Relaxed point defects in Ga3MgGeP5 (I-42d)

Each is one defect in a periodic cell, named by the atoms that it adds and removes. Nearby atoms may have rearranged, and its site needn't be the most stable one. Unless it was free, the lattice is the bulk crystal's, which may come from another functional.

Mg in place of one P atom (Ga48Ge16Mg17P79, charge +1), loosely relaxed in r2SCAN:
160
Lattice="11.0938 0 0 5.5469 11.0938 0 2.7735 -2.7735 27.2256" pbc="T T T"
Ga 0.013 0.004 -0.001
Ga 5.555 0.005 0
Ga 2.783 2.778 0
P 1.489 1.303 1.328
P 7.019 1.32 1.321
P 9.633 4.248 1.317
P 4.085 4.254 1.328
P 7.023 6.857 1.318
P 12.57 6.856 1.325
P 9.638 9.795 1.327
P 15.177 9.801 1.317
Ge 8.335 0.024 2.736
Mg 5.556 2.793 2.685
Mg 11.122 2.793 2.666
Ge 8.336 5.559 2.737
Mg 5.564 8.342 2.668
Mg 11.113 8.335 2.683
Ge 2.8 0.009 2.761
Ge 13.883 5.566 2.755
P 4.136 1.363 4.135
P 9.681 1.368 4.094
P 6.997 4.229 4.111
P 12.553 4.211 4.121
P 4.122 6.933 4.116
P 9.666 6.909 4.109
P 7.004 9.753 4.119
P 12.557 9.769 4.109
Ga 5.586 0.012 5.442
Ga 11.11 0.019 5.416
Ga 8.341 2.79 5.439
Ga 5.577 5.601 5.42
Ga 11.111 5.567 5.417
Ga 2.798 2.793 5.483
Ga 8.342 8.328 5.472
Ga 13.886 8.364 5.473
P 6.962 1.403 6.792
P 12.444 1.403 6.785
P 4.246 4.204 6.769
P 9.739 4.186 6.767
P 6.907 6.986 6.827
P 12.448 6.982 6.772
P 9.777 9.699 6.784
P 15.326 9.733 6.808
Ga 13.903 5.615 8.044
Ga 2.804 -0.008 8.066
Ga 8.396 0.033 8.148
Ga 5.6 2.8 8.095
Ga 11.083 2.819 8.119
Ga 8.33 5.568 8.103
Ga 11.12 8.342 8.17
Ga 5.577 8.395 8.209
P 4.174 1.43 9.346
P 12.544 4.209 9.346
P 6.994 4.132 9.469
P 9.665 6.978 9.481
P 15.231 6.999 9.476
P 12.561 9.708 9.485
P 9.773 1.436 9.562
P 6.996 9.779 9.566
Ge 13.621 2.543 10.53
Ge 8.319 2.763 10.81
Ge 8.292 8.297 10.825
Ge 13.94 8.395 10.823
Mg 5.502 0.015 10.885
Mg 5.481 5.475 10.91
Mg 11.142 5.549 10.888
Mg 11.477 0.384 11.192
P 3.924 3.917 12.175
P 9.612 4.076 12.246
P 12.601 7.067 12.237
P 15.282 9.734 12.238
P 7.017 1.448 12.253
P 6.966 6.984 12.258
P 9.601 9.585 12.265
Mg 13.385 2.276 13.173
Ga 5.518 2.73 13.542
Ga 13.825 5.515 13.535
Ga 8.279 -0.065 13.579
Ga 8.272 5.528 13.589
Ga 11.084 8.278 13.595
Ga 16.561 8.266 13.578
Ga 10.786 2.729 13.737
Ga 2.716 -0.317 13.755
P 6.803 -1.337 14.927
P 4.182 1.237 14.907
P 6.79 4.203 14.903
P 12.342 4.172 14.9
P 9.778 6.801 14.917
P 15.266 6.788 14.908
P 12.287 -1.454 15.05
P 9.663 1.207 15.036
Mg 13.845 2.741 16.35
Mg 8.24 2.784 16.331
Ge 5.509 5.52 16.349
Mg 8.342 8.24 16.343
Mg 13.835 8.292 16.278
Ge 5.535 -0.037 16.394
Ge 11.045 -0.049 16.437
Ge 11.058 5.52 16.393
P 4.177 -1.362 17.747
P 9.721 4.175 17.745
P 15.275 4.189 17.736
P 6.863 6.834 17.737
P 12.433 6.855 17.733
P 9.693 -1.388 17.765
P 6.867 1.309 17.759
P 12.419 1.293 17.754
Ga 8.293 -0.032 19.132
Ga 13.853 -0.031 19.127
Ga 5.519 2.749 19.069
Ga 11.074 2.743 19.068
Ga 8.295 5.516 19.113
Ga 13.853 5.523 19.109
Ga 11.08 8.291 19.059
Ga 16.62 8.283 19.062
P 6.911 -1.462 20.431
P 12.462 -1.464 20.42
P 4.134 1.415 20.43
P 9.685 1.41 20.426
P 6.915 4.087 20.425
P 12.463 4.096 20.416
P 9.682 6.96 20.415
P 15.234 6.955 20.425
Ga 5.533 -0.014 21.744
Ga 11.084 -0.019 21.74
Ga 11.079 5.535 21.737
Ga 16.627 5.529 21.744
Ga 8.307 2.758 21.801
Ga 13.849 2.765 21.801
Ga 8.309 8.306 21.799
Ga 13.857 8.304 21.802
P 4.114 -1.344 23.1
P 9.665 -1.347 23.101
P 6.959 1.319 23.101
P 12.504 1.321 23.099
P 9.662 4.202 23.097
P 15.207 4.2 23.104
P 12.504 6.867 23.098
P 18.053 6.865 23.098
Ge 8.319 -0.006 24.468
Ge 13.865 -0.003 24.468
Mg 5.547 2.769 24.544
Mg 11.094 2.774 24.541
Ge 8.32 5.544 24.469
Ge 13.864 5.546 24.47
Mg 11.095 8.32 24.541
Mg 16.645 8.316 24.543
P 7.02 -1.307 25.895
P 12.57 -1.308 25.894
P 9.622 1.306 25.887
P 15.172 1.301 25.893
P 7.019 4.239 25.892
P 12.567 4.24 25.894
P 9.627 6.851 25.891
P 15.171 6.851 25.893
Ga 11.1 0.006 27.213
Ga 8.327 2.777 27.222
Ga 13.876 2.777 27.222
Ga 16.647 5.55 27.221
Ga 11.103 5.553 27.222

Mg in place of one P atom (Ga48Ge16Mg17P79, charge +3), loosely relaxed in r2SCAN:
160
Lattice="11.0938 0 0 5.5469 11.0938 0 2.7735 -2.7735 27.2256" pbc="T T T"
P 1.444 1.327 1.316
P 6.992 1.329 1.317
P 4.066 4.265 1.31
P 9.597 4.265 1.322
P 6.995 6.877 1.324
P 12.542 6.873 1.314
P 9.605 9.813 1.328
P 15.151 9.811 1.323
Mg 11.062 2.789 2.645
Ge 2.746 0.03 2.722
Ge 8.294 0.024 2.716
Mg 5.516 2.79 2.651
Ge 8.297 5.575 2.727
Ge 13.856 5.573 2.702
Mg 11.072 8.337 2.657
Mg 5.538 8.359 2.662
P 4.086 1.369 4.123
P 9.615 1.386 4.118
P 6.942 4.22 4.118
P 12.508 4.225 4.087
P 9.627 6.924 4.12
P 15.175 6.929 4.106
P 6.976 9.781 4.139
P 12.496 9.784 4.109
Ga 5.516 0.019 5.43
Ga 11.003 -0.023 5.381
Ga 2.742 2.81 5.393
Ga 11.079 5.562 5.376
Ga 5.568 5.65 5.383
Ga 13.862 8.387 5.42
Ga 8.243 2.772 5.456
Ga 8.305 8.346 5.482
P 12.369 7.016 6.748
P 6.85 1.397 6.823
P 12.412 1.41 6.838
P 4.17 4.198 6.837
P 9.685 4.22 6.761
P 6.881 6.961 6.823
P 9.734 9.731 6.812
P 15.277 9.719 6.826
Ga 14.022 5.939 7.92
Ga 10.706 2.592 7.986
Ga 8.255 -0.032 8.126
Ga 8.293 5.578 8.146
Ga 2.776 -0.051 8.183
Ga 5.589 2.792 8.235
Ga 5.582 8.37 8.181
Ga 11.054 8.35 8.198
Mg 13.498 3.148 8.459
P 9.596 1.358 9.548
P 7 4.142 9.525
P 9.724 6.899 9.496
P 15.233 7.023 9.532
P 7.024 9.637 9.543
P 12.498 9.67 9.514
P 4.048 1.485 9.559
Mg 11.292 5.343 10.799
Ge 8.315 2.784 10.913
Ge 8.373 8.255 10.9
Ge 13.841 8.338 10.903
Mg 5.539 0.009 10.985
Mg 11.125 -0.033 10.98
Mg 5.543 5.531 10.981
Ge 13.792 2.828 11.099
P 12.571 6.932 12.245
P 7.021 1.465 12.309
P 9.712 4.061 12.253
P 7.033 6.991 12.303
P 9.646 9.593 12.3
P 15.174 9.614 12.306
P 12.55 1.415 12.392
P 4.112 4.081 12.384
Ga 8.371 5.53 13.615
Ga 11.114 8.264 13.612
Ga 16.65 8.301 13.644
Ga 2.814 -0.063 13.694
Ga 8.324 -0.021 13.652
Ga 5.589 2.739 13.696
Ga 11.08 2.742 13.697
Ga 13.884 5.557 13.692
P 6.855 -1.339 14.938
P 9.809 6.834 14.949
P 12.382 -1.321 14.971
P 4.264 1.278 14.976
P 9.773 1.281 14.985
P 6.881 4.246 14.954
P 12.395 4.238 14.967
P 15.362 6.855 14.981
Mg 8.322 2.766 16.348
Mg 13.875 2.765 16.322
Mg 8.335 8.301 16.318
Mg 13.876 8.32 16.336
Ge 5.565 -0.036 16.403
Ge 11.093 -0.007 16.418
Ge 5.572 5.543 16.409
Ge 11.101 5.539 16.409
P 15.299 4.205 17.742
P 4.198 -1.351 17.75
P 9.742 -1.338 17.766
P 6.9 1.32 17.753
P 12.446 1.338 17.753
P 9.744 4.215 17.762
P 6.91 6.885 17.759
P 12.448 6.881 17.753
Ga 8.322 -0.002 19.132
Ga 13.868 -0.004 19.116
Ga 5.547 2.765 19.062
Ga 11.095 2.772 19.075
Ga 8.326 5.549 19.134
Ga 13.875 5.546 19.115
Ga 11.1 8.315 19.075
Ga 16.646 8.32 19.073
P 6.933 -1.432 20.436
P 12.481 -1.43 20.432
P 4.155 1.433 20.423
P 9.702 1.438 20.433
P 6.932 4.112 20.426
P 12.486 4.116 20.427
P 9.709 6.985 20.436
P 15.255 6.982 20.428
Ga 5.541 0.005 21.74
Ga 11.092 0.006 21.741
Ga 11.096 5.549 21.74
Ga 16.638 5.548 21.739
Ga 8.318 2.779 21.798
Ga 13.868 2.773 21.794
Ga 8.319 8.325 21.798
Ga 13.868 8.321 21.796
P 4.116 -1.324 23.107
P 9.664 -1.324 23.104
P 6.96 1.343 23.102
P 12.51 1.344 23.104
P 9.665 4.223 23.104
P 15.211 4.22 23.104
P 12.511 6.889 23.104
P 18.055 6.889 23.101
Ge 8.312 0.014 24.455
Ge 13.859 0.011 24.457
Mg 5.539 2.783 24.534
Mg 11.089 2.786 24.53
Ge 8.313 5.559 24.453
Ge 13.861 5.558 24.454
Mg 11.088 8.331 24.531
Mg 16.633 8.331 24.531
P 7.007 -1.289 25.891
P 12.554 -1.291 25.893
P 9.611 1.323 25.89
P 15.153 1.321 25.895
P 7.006 4.259 25.89
P 12.553 4.261 25.894
P 9.609 6.867 25.891
P 15.154 6.869 25.892
Ga 8.303 -2.76 27.202
Ga 13.853 -2.763 27.201
Ga 5.532 0.015 27.196
Ga 11.079 0.016 27.196
Ga 8.311 2.795 27.197
Ga 13.848 2.789 27.202
Ga 11.081 5.567 27.201
Ga 16.627 5.565 27.196

Mg in place of one P atom (Ga48Ge16Mg17P79, charge -1), loosely relaxed in r2SCAN:
160
Lattice="11.0938 0 0 5.5469 11.0938 0 2.7735 -2.7735 27.2256" pbc="T T T"
Ga 0.019 0.009 0.008
Ga 5.56 0.011 0.013
Ga 2.788 2.783 0.009
Ga 8.33 2.785 -0.002
Ga 5.558 5.556 0.008
Ga 11.108 5.557 0.007
Ga 8.335 8.332 0.01
Ga 13.878 8.327 0.005
P 1.494 1.309 1.338
P 7.027 1.326 1.334
P 4.091 4.258 1.339
P 9.637 4.253 1.327
P 7.027 6.863 1.331
P 12.576 6.861 1.338
P 9.642 9.802 1.342
P 15.182 9.806 1.326
Mg 5.563 2.798 2.705
Mg 11.128 2.8 2.681
Mg 5.57 8.35 2.686
Mg 11.12 8.341 2.701
Ge 2.804 0.018 2.78
Ge 8.345 0.027 2.755
Ge 8.339 5.562 2.756
Ge 13.891 5.572 2.773
P 9.691 1.374 4.106
P 7.002 4.233 4.129
P 12.556 4.218 4.133
P 4.132 6.938 4.129
P 9.672 6.911 4.119
P 7.007 9.763 4.133
P 12.564 9.774 4.122
P 4.142 1.37 4.151
Ga 11.117 0.03 5.45
Ga 11.114 5.571 5.444
Ga 5.596 0.02 5.469
Ga 2.796 2.798 5.51
Ga 8.349 2.791 5.466
Ga 5.581 5.606 5.451
Ga 8.348 8.333 5.489
Ga 13.903 8.376 5.497
P 6.975 1.406 6.813
P 12.451 1.41 6.815
P 4.244 4.206 6.785
P 9.747 4.183 6.785
P 6.913 6.998 6.842
P 12.458 6.992 6.777
P 9.784 9.702 6.797
P 15.339 9.744 6.835
Ga 2.809 -0.014 8.111
Ga 5.605 2.803 8.115
Ga 8.336 5.57 8.123
Ga 13.907 5.63 8.073
Ga 8.418 0.053 8.204
Ga 11.085 2.82 8.169
Ga 11.129 8.346 8.194
Ga 5.605 8.42 8.256
P 4.196 1.428 9.358
P 12.555 4.221 9.365
P 6.984 4.142 9.469
P 9.675 6.971 9.482
P 15.243 7.012 9.49
P 12.567 9.714 9.507
P 9.796 1.442 9.623
P 6.994 9.815 9.622
Ge 13.64 2.546 10.549
Ge 8.312 2.797 10.842
Ge 8.311 8.295 10.845
Mg 5.488 -0.006 10.935
Mg 5.474 5.477 10.941
Mg 11.128 5.536 10.933
Ge 13.952 8.403 10.865
Mg 11.577 0.496 11.378
P 3.941 3.908 12.199
P 7.008 1.456 12.264
P 9.523 4.157 12.274
P 6.929 7.02 12.266
P 12.64 7.033 12.259
P 9.669 9.49 12.287
P 15.284 9.77 12.252
Mg 13.363 2.255 13.158
Ga 10.854 2.619 13.436
Ga 2.598 -0.254 13.453
Ga 8.29 -0.033 13.612
Ga 5.499 2.701 13.583
Ga 13.831 5.476 13.579
Ga 8.216 5.564 13.598
Ga 11.11 8.219 13.61
Ga 16.564 8.324 13.606
P 12.285 4.133 14.844
P 6.804 -1.335 14.929
P 4.145 1.182 14.858
P 6.774 4.212 14.923
P 9.781 6.786 14.94
P 15.27 6.802 14.915
P 12.345 -1.441 15.028
P 9.671 1.271 15.011
Mg 13.844 2.744 16.283
Mg 8.253 2.783 16.316
Mg 8.343 8.255 16.325
Mg 13.836 8.306 16.282
Ge 5.51 -0.011 16.361
Ge 11.055 -0.031 16.353
Ge 5.5 5.529 16.355
Ge 11.091 5.485 16.368
P 4.182 -1.352 17.748
P 9.718 -1.362 17.742
P 12.422 1.304 17.728
P 15.255 4.188 17.734
P 6.875 6.836 17.742
P 12.43 6.862 17.739
P 6.867 1.315 17.755
P 9.722 4.18 17.75
Ga 11.083 2.747 19.042
Ga 5.518 2.751 19.049
Ga 11.085 8.304 19.046
Ga 16.628 8.299 19.037
Ga 8.307 -0.016 19.101
Ga 13.85 -0.015 19.099
Ga 8.303 5.519 19.107
Ga 13.848 5.535 19.101
P 6.921 -1.446 20.425
P 12.465 -1.449 20.418
P 4.136 1.422 20.431
P 9.697 1.419 20.425
P 6.911 4.091 20.425
P 12.463 4.099 20.423
P 9.69 6.97 20.421
P 15.243 6.966 20.422
Ga 5.538 -0.007 21.734
Ga 11.087 -0.01 21.734
Ga 11.083 5.542 21.733
Ga 16.633 5.539 21.737
Ga 8.311 2.764 21.79
Ga 13.853 2.77 21.797
Ga 8.312 8.316 21.789
Ga 13.863 8.316 21.79
P 4.118 -1.338 23.105
P 9.671 -1.341 23.108
P 6.964 1.326 23.105
P 12.507 1.327 23.108
P 9.665 4.208 23.103
P 15.21 4.21 23.109
P 12.511 6.877 23.101
P 18.058 6.876 23.105
Ge 8.322 -0.001 24.468
Ge 13.871 0.004 24.471
Mg 5.552 2.777 24.542
Mg 11.097 2.781 24.543
Ge 8.324 5.55 24.469
Ge 13.867 5.554 24.471
Mg 11.1 8.327 24.541
Mg 16.649 8.324 24.548
P 7.026 -1.302 25.904
P 12.577 -1.302 25.904
P 9.626 1.312 25.896
P 15.179 1.309 25.902
P 7.024 4.245 25.9
P 12.571 4.247 25.903
P 9.634 6.856 25.899
P 15.175 6.858 25.904

Mg in place of one P atom (Ga48Ge16Mg17P79, charge -3), loosely relaxed in r2SCAN:
160
Lattice="11.0938 0 0 5.5469 11.0938 0 2.7735 -2.7735 27.2256" pbc="T T T"
Ga 11.096 0.008 0.032
Ga 2.761 2.764 0.038
Ga 8.283 2.769 0.038
Ga 5.513 5.511 0.034
Ga 11.082 5.55 0.023
Ga 8.305 8.299 0.002
Ga 13.841 8.318 0.001
P 6.925 1.323 1.337
P 9.617 4.237 1.331
P 7.003 6.818 1.312
P 12.57 6.839 1.319
P 9.631 9.77 1.277
P 15.141 9.802 1.309
P 1.479 1.281 1.357
P 4.05 4.227 1.371
Ge 8.275 0.017 2.73
Mg 11.146 2.834 2.736
Mg 5.496 8.278 2.655
Mg 11.101 8.323 2.665
Ge 2.839 -0.031 2.769
Mg 5.422 2.721 2.831
Ge 8.309 5.537 2.776
Ge 13.784 5.482 2.836
P 9.62 1.363 4.034
P 7.002 9.663 4.008
P 6.967 4.196 4.133
P 4.107 6.858 4.114
P 9.652 6.919 4.095
P 12.547 9.732 4.108
P 3.939 1.337 4.27
P 12.602 4.103 4.26
Ga 11.285 0.175 5.213
Ga 5.55 0.014 5.378
Ga 11.118 5.53 5.358
Ga 8.352 2.79 5.48
Ga 5.526 5.525 5.504
Ga 13.863 8.273 5.473
Ga 8.349 8.356 5.478
Ga 2.026 1.948 6.139
P 4.181 4.091 6.75
P 15.334 9.74 6.675
P 6.899 1.411 6.784
P 9.756 4.233 6.78
P 12.469 6.883 6.804
P 6.913 6.982 6.792
P 9.864 9.676 6.789
Mg 11.451 0.336 7.777
Ga 2.972 0.195 7.914
Ga 11.363 2.929 7.93
Ga 8.377 0.059 8.067
Ga 5.587 2.881 8.145
Ga 14.001 5.534 8.073
Ga 8.348 5.591 8.108
Ga 5.592 8.386 8.141
Ga 11.173 8.307 8.15
P 9.766 1.567 9.385
P 7.122 9.766 9.417
P 4.228 1.478 9.513
P 7.051 4.151 9.499
P 12.614 4.227 9.508
P 9.692 6.998 9.488
P 15.261 7.032 9.474
P 12.588 9.717 9.465
Ge 13.913 2.8 10.807
Ge 13.907 8.361 10.824
Mg 5.584 0.004 10.935
Mg 11.118 0.043 10.869
Ge 8.314 2.73 10.872
Mg 11.094 5.548 10.923
Mg 5.575 5.554 10.896
Ge 8.307 8.305 10.854
P 12.588 1.493 12.261
P 4.098 4.095 12.288
P 9.625 4.075 12.3
P 7.023 6.99 12.327
P 12.582 7.05 12.267
P 9.634 9.623 12.279
P 15.196 9.672 12.278
P 6.975 1.484 12.368
Ga 2.776 0.006 13.583
Ga 8.316 0.021 13.622
Ga 5.507 2.774 13.65
Ga 11.112 2.786 13.589
Ga 8.321 5.52 13.63
Ga 13.874 5.566 13.584
Ga 11.103 8.333 13.594
Ga 16.645 8.329 13.593
P 12.401 -1.3 14.938
P 9.811 1.318 14.948
P 12.407 4.257 14.94
P 9.799 6.859 14.946
P 15.333 6.867 14.945
P 6.851 -1.305 14.96
P 4.203 1.299 14.983
P 6.837 4.229 14.981
Mg 8.324 2.764 16.301
Mg 13.846 2.786 16.313
Mg 8.321 8.323 16.287
Mg 13.863 8.321 16.305
Ge 5.54 0.002 16.369
Ge 11.101 0.003 16.362
Ge 5.54 5.556 16.366
Ge 11.098 5.554 16.36
P 4.191 -1.337 17.745
P 9.744 -1.332 17.742
P 6.893 1.333 17.747
P 9.741 4.218 17.739
P 15.285 4.22 17.746
P 6.893 6.892 17.741
P 12.442 6.883 17.75
P 12.436 1.337 17.754
Ga 5.543 2.777 19.048
Ga 8.315 -0.004 19.104
Ga 13.864 0 19.104
Ga 11.083 2.776 19.052
Ga 13.861 5.547 19.108
Ga 8.314 5.551 19.099
Ga 11.087 8.318 19.052
Ga 16.637 8.325 19.051
P 6.926 -1.435 20.426
P 12.474 -1.432 20.425
P 4.152 1.436 20.422
P 9.696 1.435 20.424
P 6.929 4.116 20.421
P 12.474 4.111 20.426
P 9.698 6.979 20.424
P 15.249 6.981 20.424
Ga 5.533 -0.002 21.742
Ga 11.083 0 21.742
Ga 11.083 5.542 21.742
Ga 16.632 5.545 21.742
Ga 8.307 2.77 21.797
Ga 13.857 2.769 21.8
Ga 8.309 8.317 21.797
Ga 13.858 8.317 21.796
P 4.106 -1.335 23.103
P 9.657 -1.333 23.099
P 6.954 1.333 23.101
P 12.506 1.329 23.105
P 9.659 4.209 23.102
P 15.208 4.211 23.102
P 12.505 6.876 23.099
P 18.057 6.873 23.104
Ge 8.304 -0.003 24.477
Ge 13.851 -0.003 24.492
Mg 11.074 2.762 24.549
Ge 8.307 5.534 24.487
Ge 13.853 5.543 24.476
Mg 11.072 8.311 24.543
Mg 16.639 8.326 24.541
Mg 5.528 2.766 24.557
P 6.986 -1.306 25.878
P 12.546 -1.309 25.913
P 9.602 1.301 25.897
P 15.157 1.3 25.909
P 7.001 4.228 25.904
P 12.552 4.225 25.882
P 9.607 6.847 25.9
P 15.161 6.862 25.871
Ga 8.298 -2.771 27.206

Mg in place of one P atom (Ga48Ge16Mg17P79, charge +2, atomic moments summing to 0.5 μB), loosely relaxed in r2SCAN:
160
Lattice="11.0938 0 0 5.5469 11.0938 0 2.7735 -2.7735 27.2256" pbc="T T T"
P 1.445 1.328 1.324
P 6.994 1.338 1.311
P 4.063 4.268 1.314
P 9.602 4.268 1.329
P 6.99 6.884 1.322
P 12.54 6.881 1.319
P 9.606 9.817 1.33
P 15.157 9.816 1.327
Ge 2.751 0.032 2.737
Ge 8.295 0.037 2.718
Mg 5.516 2.791 2.655
Mg 11.07 2.797 2.663
Ge 8.29 5.579 2.731
Ge 13.858 5.584 2.715
Mg 11.074 8.348 2.669
Mg 5.537 8.361 2.676
P 4.091 1.374 4.129
P 9.613 1.393 4.123
P 6.935 4.228 4.113
P 12.509 4.244 4.098
P 9.612 6.939 4.113
P 15.178 6.934 4.117
P 6.966 9.795 4.144
P 12.505 9.8 4.105
Ga 5.52 0.02 5.439
Ga 11.013 0.005 5.405
Ga 2.758 2.828 5.412
Ga 5.544 5.625 5.408
Ga 11.075 5.598 5.382
Ga 13.861 8.4 5.428
Ga 8.234 2.782 5.457
Ga 8.293 8.357 5.492
P 9.662 4.245 6.738
P 12.369 7.054 6.727
P 6.846 1.406 6.83
P 12.417 1.429 6.837
P 4.167 4.213 6.84
P 6.865 6.969 6.821
P 9.723 9.743 6.821
P 15.276 9.732 6.828
Ga 10.729 2.664 7.992
Ga 13.844 5.839 8.023
Ga 8.261 -0.016 8.133
Ga 2.767 -0.031 8.192
Ga 5.562 2.8 8.234
Ga 8.285 5.594 8.151
Ga 5.547 8.355 8.189
Ga 11.048 8.354 8.196
Mg 13.465 3.183 8.509
P 9.62 1.381 9.539
P 6.995 4.145 9.526
P 9.748 6.88 9.504
P 15.198 7.001 9.513
P 7.021 9.617 9.537
P 12.492 9.683 9.518
P 4.017 1.512 9.567
Mg 11.437 5.234 10.645
Ge 8.321 2.787 10.906
Ge 8.387 8.247 10.892
Ge 13.843 8.329 10.889
Mg 5.522 0.038 10.972
Mg 11.129 -0.038 10.975
Mg 5.516 5.528 10.974
Ge 13.711 2.868 11.139
P 9.752 4.075 12.206
P 12.564 6.905 12.212
P 7.032 1.469 12.316
P 7.036 6.984 12.293
P 9.656 9.591 12.3
P 15.172 9.6 12.304
P 12.552 1.374 12.427
P 4.119 4.062 12.405
Ga 8.33 -0.026 13.647
Ga 8.399 5.524 13.587
Ga 11.119 8.241 13.591
Ga 16.659 8.297 13.636
Ga 2.818 -0.08 13.705
Ga 5.594 2.74 13.7
Ga 11.076 2.737 13.678
Ga 13.883 5.552 13.674
P 6.866 -1.359 14.927
P 6.909 4.24 14.947
P 12.391 -1.343 14.987
P 4.274 1.266 14.984
P 9.763 1.287 14.986
P 12.394 4.232 14.967
P 9.81 6.833 14.95
P 15.359 6.855 14.972
Mg 13.879 2.758 16.308
Mg 8.338 8.287 16.324
Mg 13.886 8.316 16.331
Ge 5.57 -0.055 16.391
Ge 11.095 -0.008 16.401
Mg 8.321 2.763 16.356
Ge 5.583 5.541 16.383
Ge 11.105 5.537 16.402
P 12.451 1.33 17.748
P 15.309 4.202 17.729
P 4.203 -1.361 17.753
P 9.746 -1.335 17.764
P 6.903 1.299 17.752
P 9.749 4.212 17.764
P 6.909 6.875 17.762
P 12.453 6.88 17.753
Ga 5.548 2.754 19.047
Ga 8.329 -0.005 19.133
Ga 13.874 -0.008 19.109
Ga 11.101 2.767 19.065
Ga 8.326 5.541 19.13
Ga 13.88 5.538 19.104
Ga 11.099 8.306 19.074
Ga 16.644 8.315 19.065
P 6.934 -1.438 20.433
P 12.484 -1.435 20.425
P 4.158 1.432 20.423
P 9.71 1.438 20.434
P 6.929 4.102 20.422
P 12.488 4.112 20.423
P 9.706 6.979 20.439
P 15.252 6.978 20.425
Ga 5.545 0.002 21.736
Ga 11.096 0.001 21.738
Ga 11.099 5.547 21.739
Ga 16.638 5.545 21.734
Ga 8.319 2.777 21.796
Ga 13.87 2.775 21.793
Ga 8.319 8.325 21.799
Ga 13.869 8.321 21.797
P 4.119 -1.324 23.105
P 9.668 -1.326 23.106
P 6.96 1.343 23.101
P 12.51 1.344 23.1
P 9.667 4.22 23.102
P 15.215 4.219 23.105
P 12.513 6.887 23.104
P 18.054 6.887 23.099
Ge 8.311 0.011 24.455
Ge 13.858 0.011 24.457
Mg 5.541 2.781 24.538
Mg 11.091 2.786 24.533
Ge 8.315 5.56 24.454
Ge 13.863 5.556 24.46
Mg 11.091 8.331 24.532
Mg 16.637 8.33 24.536
P 7.007 -1.288 25.894
P 12.555 -1.286 25.896
P 9.608 1.326 25.887
P 15.152 1.321 25.895
P 7.007 4.262 25.89
P 12.555 4.259 25.896
P 9.612 6.869 25.891
P 15.158 6.868 25.895
Ga 8.305 -2.758 27.208
Ga 13.856 -2.759 27.206
Ga 5.531 0.017 27.204
Ga 11.081 0.027 27.201
Ga 8.309 2.797 27.203
Ga 13.852 2.79 27.213
Ga 11.084 5.568 27.207
Ga 16.632 5.568 27.206
